Relaxed structures from a DFT study of Sb on Au's site at the coherent twin boundary on (111) in Au (Fm-3m)

They can include metastable forms, forms that only their symmetry keeps from distorting, and reference structures, such as a clean host or a free molecule. Many lattices were held, and may come from another functional. Learned potentials proposed many of the starting structures, and made any amorphous part.

A periodic cell with the fault and a point defect at one site (167 Au and 1 Sb atoms), relaxed in r2SCAN:
168
Lattice="8.7537 -5.054 0 0 10.108 0 0 0 33.4169" pbc="T T T"
Au 5.827 -3.364 2.326
Au 1.461 -0.843 2.327
Au 4.375 -0.84 2.337
Au 7.294 -0.846 2.337
Au 0 1.687 2.327
Au 2.927 1.69 2.326
Au 5.839 1.685 2.337
Au 1.46 4.208 2.337
Au 4.379 4.214 2.337
Au 7.293 4.211 2.327
Au 0 6.729 2.326
Au 2.915 6.739 2.337
Au 7.276 -4.201 4.695
Au 2.914 -1.682 4.726
Au 5.825 -1.68 4.718
Au 4.386 0.849 4.718
Au 7.296 0.831 4.718
Au 1.478 0.853 4.695
Au 0 3.364 4.726
Au 2.929 3.374 4.718
Au 5.84 3.372 4.726
Au 1.458 5.885 4.718
Au 4.367 5.903 4.718
Au 0 8.402 4.695
Au 4.369 -2.522 7.132
Au 7.265 -2.493 7.132
Sb 0 0 7.132
Au 2.962 0.008 7.132
Au 5.836 0 7.132
Au 4.385 2.532 7.132
Au 7.28 2.485 7.132
Au 1.488 2.561 7.132
Au 0 5.045 7.132
Au 2.918 5.054 7.132
Au 5.792 5.062 7.132
Au 1.474 7.539 7.132
Au 2.914 -1.682 9.538
Au 5.825 -1.68 9.546
Au 4.386 0.849 9.546
Au 7.296 0.831 9.546
Au 0 3.364 9.538
Au 2.929 3.374 9.546
Au 5.84 3.372 9.538
Au 1.458 5.885 9.546
Au 4.367 5.903 9.546
Au 7.276 -4.201 9.568
Au 1.478 0.853 9.568
Au 0 8.402 9.568
Au 5.827 -3.364 11.938
Au 1.461 -0.843 11.937
Au 4.375 -0.84 11.927
Au 7.294 -0.846 11.927
Au 0 1.687 11.937
Au 2.927 1.69 11.938
Au 5.839 1.685 11.927
Au 1.46 4.208 11.927
Au 4.379 4.214 11.927
Au 7.293 4.211 11.937
Au 0 6.729 11.938
Au 2.915 6.739 11.927
Au 4.374 -2.526 14.311
Au 7.294 -2.527 14.312
Au 0 0 14.315
Au 2.918 0.001 14.312
Au 5.836 0 14.309
Au 1.46 2.527 14.312
Au 4.379 2.528 14.311
Au 7.295 2.527 14.312
Au 0 5.051 14.311
Au 2.918 5.054 14.309
Au 5.836 5.055 14.312
Au 1.459 7.58 14.312
Au 7.294 -4.211 16.693
Au 2.917 -1.684 16.69
Au 5.836 -1.685 16.689
Au 1.459 0.843 16.693
Au 4.377 0.842 16.689
Au 7.295 0.843 16.689
Au 0 3.369 16.69
Au 2.918 3.369 16.689
Au 5.836 3.37 16.69
Au 1.459 5.897 16.689
Au 4.377 5.896 16.689
Au 0 8.423 16.693
Au 5.835 -3.369 19.07
Au 1.459 -0.843 19.071
Au 4.377 -0.842 19.07
Au 7.294 -0.843 19.07
Au 0 1.685 19.071
Au 2.919 1.685 19.07
Au 5.836 1.684 19.07
Au 1.46 4.211 19.07
Au 4.377 4.212 19.07
Au 7.294 4.211 19.071
Au 0 6.737 19.07
Au 2.917 6.738 19.07
Au 7.295 -2.528 21.449
Au 2.917 0 21.449
Au 5.836 0 21.449
Au 1.459 2.526 21.449
Au 7.295 2.527 21.449
Au 2.918 5.054 21.449
Au 5.836 5.054 21.449
Au 1.458 7.581 21.449
Au 4.377 -2.527 21.45
Au 0 0 21.451
Au 4.377 2.527 21.45
Au 0 5.054 21.45
Au 7.293 -4.211 23.84
Au 2.915 -1.683 23.84
Au 5.836 -1.684 23.84
Au 1.46 0.843 23.84
Au 4.377 0.842 23.84
Au 7.294 0.842 23.84
Au 0 3.366 23.84
Au 2.918 3.37 23.84
Au 5.839 3.371 23.84
Au 1.46 5.896 23.84
Au 4.376 5.896 23.84
Au 0 8.422 23.84
Au 4.377 -2.527 26.23
Au 7.295 -2.528 26.232
Au 0 0 26.23
Au 2.917 0 26.232
Au 5.836 0 26.232
Au 1.459 2.526 26.232
Au 4.377 2.527 26.23
Au 7.295 2.527 26.232
Au 0 5.054 26.23
Au 2.918 5.054 26.232
Au 5.836 5.054 26.232
Au 1.458 7.581 26.232
Au 5.835 -3.369 28.611
Au 1.459 -0.843 28.61
Au 4.377 -0.842 28.611
Au 7.294 -0.843 28.611
Au 0 1.685 28.61
Au 2.919 1.685 28.611
Au 5.836 1.684 28.611
Au 1.46 4.211 28.611
Au 4.377 4.212 28.611
Au 7.294 4.211 28.61
Au 0 6.737 28.611
Au 2.917 6.738 28.611
Au 7.294 -4.211 30.988
Au 2.917 -1.684 30.99
Au 5.836 -1.685 30.992
Au 1.459 0.843 30.988
Au 4.377 0.842 30.992
Au 7.295 0.843 30.992
Au 0 3.369 30.99
Au 2.918 3.369 30.992
Au 5.836 3.37 30.99
Au 1.459 5.897 30.992
Au 4.377 5.896 30.992
Au 0 8.423 30.988
Au 4.374 -2.526 33.369
Au 7.294 -2.527 33.369
Au 0 0 33.365
Au 2.918 0.001 33.369
Au 5.836 0 33.372
Au 1.46 2.527 33.369
Au 4.379 2.528 33.369
Au 7.295 2.527 33.369
Au 0 5.051 33.369
Au 2.918 5.054 33.372
Au 5.836 5.055 33.369
Au 1.459 7.58 33.369

A periodic cell with the fault and a point defect at one site (167 Au and 1 Sb atoms), relaxed in r2SCAN:
168
Lattice="8.7537 -5.054 0 0 10.108 0 0 0 33.4169" pbc="T T T"
Au 5.828 -3.364 2.334
Au 8.736 -3.359 2.305
Au 4.375 -0.841 2.334
Au 7.286 -0.838 2.334
Au 2.936 1.695 2.305
Au 5.844 1.69 2.334
Au 1.459 4.21 2.334
Au 4.386 4.216 2.334
Au 7.297 4.213 2.334
Au 0.001 6.729 2.334
Au 2.917 6.729 2.334
Au 1.459 9.245 2.305
Au 5.834 -1.684 4.736
Au 8.735 -1.655 4.738
Au 4.412 0.844 4.738
Au 7.295 0.842 4.735
Au 8.737 3.338 4.738
Au 2.937 3.399 4.738
Au 5.837 3.37 4.736
Au 1.459 5.895 4.736
Au 4.377 5.896 4.735
Au 7.26 5.898 4.738
Au 2.934 8.392 4.738
Sb 1.459 0.842 4.75
Au 4.385 -2.532 7.149
Au 5.844 -0.005 7.149
Au 7.286 2.522 7.149
Au 5.828 5.049 7.149
Au 0 5.064 7.149
Au 2.918 5.064 7.149
Au 7.294 -2.526 7.154
Au 2.939 -0.012 7.185
Au 4.378 2.528 7.154
Au 1.459 2.551 7.185
Au 8.733 5.042 7.185
Au 1.459 7.58 7.154
Au 5.831 -1.682 9.549
Au 7.295 0.842 9.547
Au 5.841 3.372 9.549
Au 1.459 5.891 9.549
Au 4.377 5.896 9.547
Au 7.288 -4.208 9.556
Au 8.747 -1.681 9.556
Au 1.459 0.842 9.558
Au 4.383 0.846 9.556
Au 2.925 3.373 9.556
Au 0 8.416 9.556
Au 2.918 8.416 9.556
Au 5.833 -3.367 11.932
Au 1.459 -0.842 11.933
Au 4.375 -0.841 11.933
Au 7.291 -0.841 11.932
Au 0 1.685 11.933
Au 2.918 1.685 11.933
Au 5.838 1.687 11.932
Au 1.459 4.21 11.933
Au 4.38 4.213 11.932
Au 7.297 4.213 11.933
Au 0.001 6.735 11.932
Au 2.917 6.735 11.932
Au 4.376 -2.527 14.31
Au 7.296 -2.527 14.31
Au 0 0 14.313
Au 2.918 0 14.313
Au 5.835 0.001 14.31
Au 1.459 2.527 14.313
Au 4.376 2.527 14.31
Au 7.296 2.527 14.31
Au -0.001 5.053 14.31
Au 2.918 5.053 14.31
Au 5.837 5.055 14.31
Au 1.459 7.582 14.31
Au 7.294 -4.212 16.691
Au 2.918 -1.685 16.691
Au 5.836 -1.685 16.688
Au 1.459 0.842 16.692
Au 4.377 0.842 16.691
Au 7.295 0.842 16.689
Au 0 3.37 16.691
Au 2.918 3.37 16.691
Au 5.836 3.369 16.688
Au 1.459 5.896 16.688
Au 4.377 5.896 16.689
Au 0 8.423 16.691
Au 5.836 -3.369 19.067
Au 1.459 -0.842 19.069
Au 4.377 -0.842 19.068
Au 7.294 -0.843 19.067
Au 0 1.684 19.069
Au 2.918 1.684 19.069
Au 5.836 1.685 19.067
Au 1.459 4.212 19.068
Au 4.377 4.211 19.067
Au 7.295 4.212 19.068
Au 0 6.738 19.067
Au 2.918 6.738 19.067
Au 7.294 -2.527 21.445
Au 2.919 -0.001 21.445
Au 5.836 0.001 21.445
Au 8.753 -0.001 21.445
Au 1.459 2.528 21.445
Au 4.377 2.527 21.445
Au 7.296 2.526 21.445
Au 2.919 5.053 21.445
Au 5.836 5.055 21.445
Au 8.753 5.053 21.445
Au 1.459 7.58 21.445
Au 4.376 7.58 21.445
Au 7.296 -4.211 23.835
Au 2.917 -1.684 23.835
Au 5.836 -1.685 23.834
Au 1.459 0.842 23.832
Au 4.376 0.843 23.835
Au 7.295 0.842 23.835
Au 0 3.369 23.835
Au 2.918 3.369 23.835
Au 5.836 3.369 23.834
Au 1.459 5.896 23.834
Au 4.377 5.896 23.835
Au 0.001 8.424 23.835
Au 7.294 -2.526 26.223
Au 0 0 26.222
Au 2.918 0 26.222
Au 5.836 0.001 26.224
Au 8.753 -0.001 26.224
Au 1.459 2.527 26.222
Au 4.378 2.528 26.223
Au 7.296 2.527 26.224
Au 2.919 5.053 26.224
Au 5.836 5.055 26.224
Au 1.459 7.58 26.223
Au 4.376 7.581 26.224
Au 5.836 -3.369 28.603
Au 1.459 -0.843 28.599
Au 4.376 -0.842 28.6
Au 7.294 -0.842 28.603
Au -0.001 1.685 28.599
Au 2.919 1.685 28.599
Au 5.836 1.685 28.603
Au 1.459 4.21 28.6
Au 4.377 4.212 28.603
Au 7.296 4.212 28.6
Au 0 6.738 28.603
Au 2.918 6.738 28.603
Au 7.294 -4.21 30.98
Au 5.831 -1.682 30.981
Au 8.752 -1.684 30.98
Au 1.459 0.842 30.974
Au 4.378 0.844 30.98
Au 7.295 0.842 30.983
Au 2.919 3.37 30.98
Au 5.841 3.372 30.981
Au 1.459 5.891 30.981
Au 4.377 5.896 30.983
Au 0 8.422 30.98
Au 2.917 8.422 30.98
Au 7.285 -2.521 33.353
Au 2.919 -0.001 33.352
Au 5.834 0.004 33.366
Au 8.751 -0.003 33.366
Au 1.459 2.528 33.352
Au 4.387 2.533 33.353
Au 7.299 2.527 33.366
Au 2.92 5.05 33.366
Au 5.838 5.058 33.366
Au 8.753 5.053 33.352
Au 1.459 7.57 33.353
Au 4.373 7.581 33.366

A periodic cell with the fault and a point defect at one site (167 Au and 1 Sb atoms), relaxed in r2SCAN:
168
Lattice="8.7537 -5.054 0 0 10.108 0 0 0 33.4169" pbc="T T T"
Au 5.836 -3.369 2.353
Au 8.717 -3.369 2.353
Au 4.395 -0.874 2.353
Au 7.295 -0.842 2.353
Sb 2.918 1.685 2.356
Au 5.873 1.685 2.353
Au 1.44 4.244 2.353
Au 4.395 4.244 2.353
Au 7.295 4.212 2.353
Au 0 6.739 2.353
Au 2.918 6.739 2.353
Au 1.44 9.233 2.353
Au 5.843 -1.689 4.754
Au 8.752 -1.684 4.755
Au 1.439 0.831 4.784
Au 4.397 0.831 4.784
Au 7.302 0.838 4.754
Au 2.918 3.393 4.784
Au 5.837 3.37 4.755
Au 8.746 3.365 4.754
Au 1.459 5.905 4.754
Au 4.377 5.905 4.754
Au 7.287 5.892 4.754
Au 2.918 8.422 4.755
Au 4.379 -2.525 7.149
Au 7.296 -2.53 7.149
Au 7.294 2.524 7.149
Au 0.003 5.055 7.149
Au 5.833 5.055 7.149
Au 1.457 7.583 7.149
Au 2.918 -0.001 7.16
Au 5.846 -0.006 7.161
Au 1.458 2.528 7.16
Au 4.378 2.528 7.16
Au 8.744 5.048 7.161
Au 2.918 5.065 7.161
Au 7.294 -4.211 9.545
Au 5.836 -1.686 9.545
Au 8.752 -1.683 9.542
Au 1.459 0.842 9.544
Au 4.377 0.842 9.544
Au 7.296 0.843 9.545
Au 2.918 3.369 9.544
Au 5.838 3.371 9.542
Au 1.458 5.897 9.545
Au 4.378 5.897 9.545
Au 0 8.422 9.545
Au 2.918 8.421 9.542
Au 5.836 -3.369 11.923
Au 1.459 -0.842 11.922
Au 4.377 -0.842 11.922
Au 7.295 -0.843 11.924
Au 0 1.685 11.922
Au 2.918 1.685 11.925
Au 5.835 1.685 11.922
Au 1.459 4.211 11.922
Au 4.377 4.211 11.922
Au 7.294 4.211 11.924
Au 0 6.739 11.923
Au 2.918 6.739 11.924
Au 4.377 -2.527 14.303
Au 7.295 -2.527 14.303
Au 0.001 0.001 14.303
Au 2.918 0 14.303
Au 5.835 0.001 14.303
Au 1.459 2.527 14.303
Au 4.377 2.527 14.303
Au 7.295 2.527 14.303
Au 0 5.054 14.303
Au 2.918 5.053 14.303
Au 5.835 5.054 14.303
Au 1.459 7.581 14.303
Au 7.295 -4.211 16.682
Au 2.918 -1.684 16.683
Au 5.835 -1.685 16.682
Au 1.459 0.842 16.683
Au 4.377 0.842 16.683
Au 7.295 0.843 16.682
Au 0 3.369 16.683
Au 2.918 3.369 16.683
Au 5.835 3.369 16.683
Au 1.459 5.896 16.682
Au 4.377 5.896 16.682
Au 0.001 8.423 16.682
Au 5.836 -3.369 19.062
Au 1.459 -0.843 19.062
Au 4.377 -0.843 19.062
Au 7.295 -0.842 19.062
Au 0 1.685 19.062
Au 2.918 1.685 19.063
Au 5.836 1.685 19.062
Au 1.459 4.212 19.062
Au 4.377 4.212 19.062
Au 7.295 4.212 19.062
Au 0 6.739 19.062
Au 2.918 6.739 19.062
Au 4.377 -2.527 21.442
Au 7.295 -2.528 21.442
Au 0 0 21.442
Au 2.918 0 21.441
Au 5.835 0 21.442
Au 1.459 2.527 21.441
Au 4.377 2.527 21.441
Au 7.295 2.526 21.442
Au 0.001 5.054 21.442
Au 2.918 5.053 21.442
Au 5.835 5.054 21.442
Au 1.459 7.581 21.442
Au 7.295 -4.211 23.833
Au 2.918 -1.684 23.832
Au 5.835 -1.685 23.833
Au 1.459 0.842 23.831
Au 4.377 0.842 23.831
Au 7.295 0.843 23.833
Au 0 3.369 23.832
Au 2.918 3.37 23.831
Au 5.836 3.369 23.832
Au 1.458 5.896 23.833
Au 4.378 5.896 23.833
Au 0 8.423 23.833
Au 4.377 -2.527 26.224
Au 7.295 -2.527 26.224
Au 0.001 0.001 26.222
Au 2.918 -0.001 26.221
Au 5.835 0.001 26.222
Au 1.458 2.527 26.221
Au 4.377 2.527 26.221
Au 7.295 2.527 26.224
Au 0 5.054 26.224
Au 2.918 5.053 26.222
Au 5.836 5.054 26.224
Au 1.459 7.581 26.224
Au 5.836 -3.369 28.602
Au 8.753 -3.369 28.601
Au 4.377 -0.844 28.601
Au 7.291 -0.84 28.601
Au 2.918 1.685 28.596
Au 5.837 1.685 28.601
Au 1.458 4.212 28.601
Au 4.378 4.212 28.601
Au 7.298 4.214 28.601
Au 0 6.739 28.602
Au 2.918 6.735 28.601
Au 1.459 9.264 28.601
Au 7.295 -4.209 30.985
Au 5.833 -1.685 30.985
Au 8.745 -1.68 30.973
Au 1.457 0.841 30.974
Au 4.378 0.841 30.974
Au 7.294 0.845 30.985
Au 2.918 3.371 30.974
Au 5.845 3.374 30.973
Au 1.457 5.894 30.985
Au 4.379 5.894 30.985
Au 0.003 8.423 30.985
Au 2.918 8.413 30.973
Au 2.918 -0.023 33.339
Au 1.439 2.538 33.339
Au 4.397 2.538 33.339
Au 7.287 -2.523 33.369
Au 5.837 -0.001 33.368
Au 8.746 0.004 33.369
Au 7.302 2.531 33.369
Au 2.918 5.055 33.368
Au 5.843 5.058 33.369
Au 8.753 5.053 33.368
Au 1.459 7.572 33.369
Au 4.377 7.572 33.369

A periodic cell with the fault and a point defect at one site (167 Au and 1 Sb atoms), relaxed in r2SCAN:
168
Lattice="8.7537 -5.054 0 0 10.108 0 0 0 33.4169" pbc="T T T"
Au 5.837 -3.37 2.373
Au 1.479 -0.854 2.405
Au 4.385 -0.848 2.372
Au 7.296 -0.832 2.372
Au 0 1.708 2.405
Au 2.917 1.684 2.373
Au 5.827 1.68 2.372
Au 1.458 4.222 2.372
Au 4.369 4.206 2.372
Au 7.275 4.2 2.405
Au 0 6.74 2.373
Au 2.927 6.734 2.372
Au 7.293 -4.211 4.772
Au 2.929 -1.691 4.771
Au 5.84 -1.684 4.757
Au 1.46 0.843 4.772
Au 4.375 0.838 4.757
Au 7.292 0.846 4.757
Au 0 3.382 4.771
Au 2.913 3.37 4.757
Au 5.825 3.363 4.771
Au 1.462 5.9 4.757
Au 4.379 5.892 4.757
Au 0 8.422 4.772
Au 4.381 -2.529 7.154
Au 7.295 -2.526 7.155
Au 0 0 7.162
Au 2.919 -0.001 7.155
Au 5.836 0 7.152
Au 1.459 2.528 7.155
Au 4.373 2.525 7.154
Au 7.294 2.527 7.155
Au 0 5.058 7.154
Au 2.918 5.054 7.152
Au 5.835 5.053 7.155
Au 1.46 7.58 7.155
Au 7.294 -4.211 9.547
Au 2.918 -1.685 9.543
Au 5.836 -1.684 9.544
Au 1.46 0.843 9.547
Au 4.377 0.842 9.544
Au 7.294 0.842 9.544
Au 0 3.369 9.543
Au 2.918 3.37 9.544
Au 5.836 3.369 9.543
Au 1.46 5.896 9.544
Au 4.376 5.896 9.544
Au 0 8.422 9.547
Au 5.835 -3.369 11.923
Au 1.459 -0.843 11.923
Au 4.376 -0.841 11.923
Au 7.294 -0.843 11.923
Au 0 1.685 11.923
Au 2.919 1.685 11.923
Au 5.837 1.685 11.923
Au 1.459 4.211 11.923
Au 4.378 4.213 11.923
Au 7.294 4.211 11.923
Au 0 6.738 11.923
Au 2.917 6.739 11.923
Au 4.376 -2.527 14.302
Au 7.295 -2.528 14.301
Au 0 0 14.301
Au 2.917 0 14.301
Au 5.836 0 14.3
Au 1.459 2.526 14.301
Au 4.377 2.527 14.302
Au 7.295 2.527 14.301
Au 0 5.054 14.302
Au 2.918 5.054 14.3
Au 5.836 5.054 14.301
Au 1.458 7.581 14.301
Au 7.295 -4.212 16.679
Au 2.917 -1.684 16.679
Au 5.837 -1.684 16.678
Au 1.459 0.842 16.679
Au 4.377 0.841 16.678
Au 7.294 0.843 16.678
Au 0 3.369 16.679
Au 2.917 3.37 16.678
Au 5.837 3.37 16.679
Au 1.46 5.897 16.678
Au 4.377 5.895 16.678
Au 0 8.423 16.679
Au 5.836 -3.37 19.056
Au 1.459 -0.842 19.057
Au 4.377 -0.842 19.056
Au 7.295 -0.842 19.056
Au 0 1.684 19.057
Au 2.918 1.684 19.056
Au 5.836 1.684 19.056
Au 1.459 4.212 19.056
Au 4.377 4.212 19.056
Au 7.295 4.212 19.057
Au 0 6.739 19.056
Au 2.918 6.738 19.056
Au 4.378 -2.528 21.435
Au 7.294 -2.526 21.432
Au 0 0 21.433
Au 2.919 0 21.432
Au 5.836 0 21.435
Au 1.459 2.528 21.432
Au 4.376 2.526 21.435
Au 7.294 2.526 21.432
Au 0 5.055 21.435
Au 2.918 5.054 21.435
Au 5.835 5.054 21.432
Au 1.46 7.58 21.432
Au 7.294 -4.211 23.82
Au 2.917 -1.684 23.822
Au 5.837 -1.685 23.825
Au 1.459 0.843 23.82
Au 4.376 0.842 23.825
Au 7.295 0.843 23.825
Au 0 3.369 23.822
Au 2.917 3.369 23.825
Au 5.836 3.37 23.822
Au 1.459 5.897 23.825
Au 4.377 5.896 23.825
Au 0 8.423 23.82
Au 4.372 -2.524 26.213
Au 7.293 -2.527 26.211
Au 0 0 26.205
Au 2.919 0.001 26.211
Au 5.836 0 26.215
Au 1.461 2.527 26.211
Au 4.382 2.53 26.213
Au 7.295 2.525 26.211
Au 0 5.048 26.213
Au 2.918 5.054 26.215
Au 5.835 5.055 26.211
Au 1.458 7.579 26.211
Au 5.825 -3.363 28.584
Au 1.46 -0.843 28.582
Au 4.375 -0.838 28.598
Au 7.292 -0.846 28.598
Au 0 1.686 28.582
Au 2.929 1.691 28.584
Au 5.84 1.684 28.598
Au 1.462 4.208 28.598
Au 4.379 4.216 28.598
Au 7.293 4.211 28.582
Au 0 6.726 28.584
Au 2.913 6.738 28.598
Au 7.276 -4.201 30.95
Au 1.478 0.853 30.95
Au 0 8.401 30.95
Au 2.916 -1.684 30.983
Au 5.827 -1.681 30.983
Au 4.385 0.848 30.983
Au 7.296 0.833 30.983
Au 0 3.367 30.983
Au 2.927 3.373 30.983
Au 5.838 3.37 30.983
Au 1.458 5.887 30.983
Au 4.369 5.902 30.983
Au 4.377 -2.527 33.385
Au 7.277 -2.497 33.386
Sb 0 0 33.387
Au 2.953 0 33.386
Au 5.836 0 33.386
Au 4.377 2.527 33.385
Au 7.277 2.496 33.386
Au 1.477 2.557 33.386
Au 0 5.054 33.385
Au 2.918 5.054 33.386
Au 5.801 5.054 33.386
Au 1.477 7.55 33.386
